Relaxed structures from a DFT study of the reaction Cl* + H* → HCl(g) (recombinative desorption) at two neighbouring top atoms (Si-Cl and Si-H) on otherwise H-covered Si(111)

They can include metastable forms and reference structures, such as a clean host or a free molecule. Learned potentials proposed many of the starting structures, and made any amorphous part.

A slab (ClH17Si72), relaxed in r2SCAN+rVV10 with the first 27 atoms held:
90
Lattice="11.5311 0 0 -5.7655 9.9862 0 0 0 30" pbc="T T F"
H 0 0 6
H 3.844 0 6
H 7.687 0 6
H -1.922 3.329 6
H 1.922 3.329 6
H 5.765 3.329 6
H -3.844 6.657 6
H 0 6.657 6
H 3.844 6.657 6
Si 0 0 7.49
Si 3.844 0 7.49
Si 7.687 0 7.49
Si -1.922 3.329 7.49
Si 1.922 3.329 7.49
Si 5.765 3.329 7.49
Si -3.844 6.657 7.49
Si 0 6.657 7.49
Si 3.844 6.657 7.49
Si 0 2.219 8.275
Si 3.844 2.219 8.275
Si 7.687 2.219 8.275
Si -1.922 5.548 8.275
Si 1.922 5.548 8.275
Si 5.766 5.548 8.275
Si -3.844 8.877 8.275
Si 0 8.877 8.275
Si 3.844 8.877 8.275
Si 0 2.218 10.624
Si 3.845 2.218 10.624
Si 7.687 2.22 10.625
Si -1.923 5.549 10.625
Si 1.923 5.549 10.623
Si 5.766 5.549 10.624
Si -3.844 8.878 10.623
Si -0.001 8.878 10.625
Si 3.845 8.877 10.624
Si 1.923 1.109 11.41
Si 5.766 1.11 11.411
Si 9.61 1.11 11.411
Si 0 4.439 11.408
Si 3.845 4.437 11.41
Si 7.688 4.438 11.411
Si -1.921 7.767 11.409
Si 1.923 7.769 11.409
Si 5.766 7.767 11.409
Si 1.924 1.11 13.762
Si 5.767 1.11 13.764
Si 9.609 1.11 13.764
Si -0.001 4.437 13.761
Si 3.847 4.439 13.761
Si 7.687 4.439 13.764
Si -1.923 7.77 13.761
Si 1.922 7.771 13.762
Si 5.77 7.771 13.763
Si 1.922 3.33 14.543
Si 0.001 6.658 14.541
Si 3.846 6.658 14.543
Si 0.002 0.002 14.552
Si 3.845 0.001 14.552
Si 7.689 0.002 14.553
Si -1.921 3.329 14.551
Si 5.767 3.329 14.553
Si -3.843 6.657 14.553
Si 0.003 0.003 16.905
Si 3.845 0.002 16.904
Si 7.689 0.001 16.907
Si -1.92 3.33 16.902
Si 1.924 3.321 16.896
Si 5.766 3.33 16.906
Si -3.842 6.658 16.906
Si -0.008 6.663 16.894
Si 3.855 6.665 16.897
Si 1.924 5.55 17.624
Si 0 2.222 17.671
Si 3.847 2.22 17.672
Si 7.69 2.221 17.668
Si -1.92 5.547 17.67
Si 5.769 5.547 17.671
Si -3.841 8.877 17.669
Si 0.002 8.878 17.671
Si 3.846 8.881 17.671
H 0.007 2.221 19.165
H 3.838 2.218 19.167
H 7.692 2.225 19.163
H -1.918 5.551 19.165
H 5.768 5.552 19.166
H -3.842 8.877 19.164
H -0.001 8.872 19.166
H 3.853 8.875 19.166
Cl 1.928 5.551 19.713

A slab (H16Si72), relaxed in r2SCAN+rVV10 with the first 27 atoms held:
88
Lattice="11.5311 0 0 -5.7655 9.9862 0 0 0 30" pbc="T T F"
H 0 0 6
H 3.844 0 6
H 7.687 0 6
H -1.922 3.329 6
H 1.922 3.329 6
H 5.765 3.329 6
H -3.844 6.657 6
H 0 6.657 6
H 3.844 6.657 6
Si 0 0 7.49
Si 3.844 0 7.49
Si 7.687 0 7.49
Si -1.922 3.329 7.49
Si 1.922 3.329 7.49
Si 5.765 3.329 7.49
Si -3.844 6.657 7.49
Si 0 6.657 7.49
Si 3.844 6.657 7.49
Si 0 2.219 8.275
Si 3.844 2.219 8.275
Si 7.687 2.219 8.275
Si -1.922 5.548 8.275
Si 1.922 5.548 8.275
Si 5.766 5.548 8.275
Si -3.844 8.877 8.275
Si 0 8.877 8.275
Si 3.844 8.877 8.275
Si 0.003 2.221 10.626
Si 3.845 2.22 10.625
Si 7.687 2.219 10.622
Si -1.921 5.55 10.625
Si 5.757 5.542 10.627
Si 1.923 5.55 10.625
Si -3.839 8.875 10.623
Si 0.004 8.877 10.623
Si 3.845 8.873 10.622
Si 1.925 1.11 11.408
Si 5.768 1.111 11.41
Si 9.611 1.108 11.401
Si 0.003 4.441 11.412
Si 3.831 4.431 11.43
Si 7.686 4.438 11.401
Si -1.916 7.768 11.411
Si 1.924 7.768 11.412
Si 5.771 7.764 11.399
Si 5.766 7.737 13.747
Si 1.93 1.111 13.765
Si 5.772 1.114 13.761
Si 9.609 1.105 13.753
Si 3.828 4.438 13.796
Si 7.667 4.447 13.751
Si -0.002 4.459 13.77
Si -1.905 7.766 13.763
Si 1.93 7.76 13.763
Si 3.853 -0.001 14.54
Si 9.602 3.335 14.501
Si -3.83 6.662 14.543
Si 1.926 9.981 14.545
Si 5.774 9.969 14.499
Si 1.883 3.318 14.59
Si 5.762 3.329 14.56
Si 0.013 6.669 14.583
Si 3.847 6.658 14.572
Si 3.879 0.006 16.887
Si 5.793 3.347 16.913
Si -1.923 3.364 16.867
Si -3.819 6.648 16.893
Si 0.119 6.624 16.937
Si 3.801 6.629 16.923
Si -5.736 9.938 16.87
Si 1.938 9.983 16.895
Si 2.007 3.493 17.012
Si 0.087 2.245 17.182
Si -1.862 5.58 17.649
Si -3.795 8.871 17.645
Si 3.878 2.216 17.671
Si 7.715 2.211 17.651
Si 5.77 5.574 17.662
Si 0.023 8.86 17.659
Si 3.853 8.865 17.651
Si 1.968 5.616 18.004
H 7.75 2.231 19.145
H -1.914 5.518 19.141
H -3.833 8.884 19.14
H 3.883 8.908 19.145
H 3.898 2.197 19.166
H 5.794 5.563 19.157
H 0.017 8.904 19.154

A slab (H16Si72), relaxed in r2SCAN+rVV10 with the first 27 atoms held:
88
Lattice="11.5311 0 0 -5.7655 9.9862 0 0 0 30" pbc="T T F"
H 0 0 6
H 3.844 0 6
H 7.687 0 6
H -1.922 3.329 6
H 1.922 3.329 6
H 5.765 3.329 6
H -3.844 6.657 6
H 0 6.657 6
H 3.844 6.657 6
Si 0 0 7.49
Si 3.844 0 7.49
Si 7.687 0 7.49
Si -1.922 3.329 7.49
Si 1.922 3.329 7.49
Si 5.765 3.329 7.49
Si -3.844 6.657 7.49
Si 0 6.657 7.49
Si 3.844 6.657 7.49
Si 0 2.219 8.275
Si 3.844 2.219 8.275
Si 7.687 2.219 8.275
Si -1.922 5.548 8.275
Si 1.922 5.548 8.275
Si 5.766 5.548 8.275
Si -3.844 8.877 8.275
Si 0 8.877 8.275
Si 3.844 8.877 8.275
Si -0.002 2.217 10.625
Si 3.843 2.217 10.625
Si 7.688 2.215 10.623
Si -1.924 5.546 10.625
Si 1.921 5.544 10.626
Si 5.769 5.544 10.623
Si -3.844 8.887 10.627
Si 0 8.876 10.621
Si 3.847 8.877 10.622
Si 1.921 1.124 11.431
Si 5.766 1.107 11.409
Si 9.61 1.107 11.413
Si -0.001 4.434 11.412
Si 3.844 4.435 11.408
Si 7.689 4.432 11.411
Si -1.923 7.768 11.401
Si 1.924 7.766 11.401
Si 5.771 7.764 11.398
Si 5.793 7.783 13.746
Si 1.915 1.126 13.797
Si 5.765 1.101 13.761
Si 9.619 1.106 13.764
Si -0.019 4.429 13.77
Si 3.847 4.432 13.765
Si 7.697 4.424 13.763
Si -1.94 7.78 13.75
Si 1.926 7.769 13.753
Si 5.771 3.321 14.54
Si 7.69 6.643 14.543
Si -0.009 6.66 14.501
Si 3.866 6.661 14.497
Si 1.928 9.985 14.544
Si 3.841 0.004 14.56
Si 9.605 3.312 14.584
Si 1.912 3.372 14.594
Si -5.764 9.985 14.575
Si 0.001 0.049 16.925
Si -1.832 3.24 16.938
Si 5.778 3.294 16.887
Si -3.823 6.64 16.893
Si -0.031 6.638 16.867
Si 3.898 6.652 16.865
Si -1.924 9.951 16.913
Si 1.932 9.972 16.894
Si 1.819 3.167 17.017
Si 1.941 5.454 17.179
Si -1.921 5.478 17.648
Si 5.793 5.508 17.644
Si 3.864 2.189 17.671
Si 7.713 2.206 17.658
Si -3.865 8.858 17.662
Si 0.021 8.855 17.651
Si 3.856 8.869 17.65
Si -0.039 2.142 18.012
H 5.762 5.534 19.138
H -1.894 5.554 19.141
H 0.021 8.817 19.145
H 3.833 8.821 19.144
H 3.893 2.182 19.166
H 7.673 2.19 19.153
H -3.842 8.841 19.158
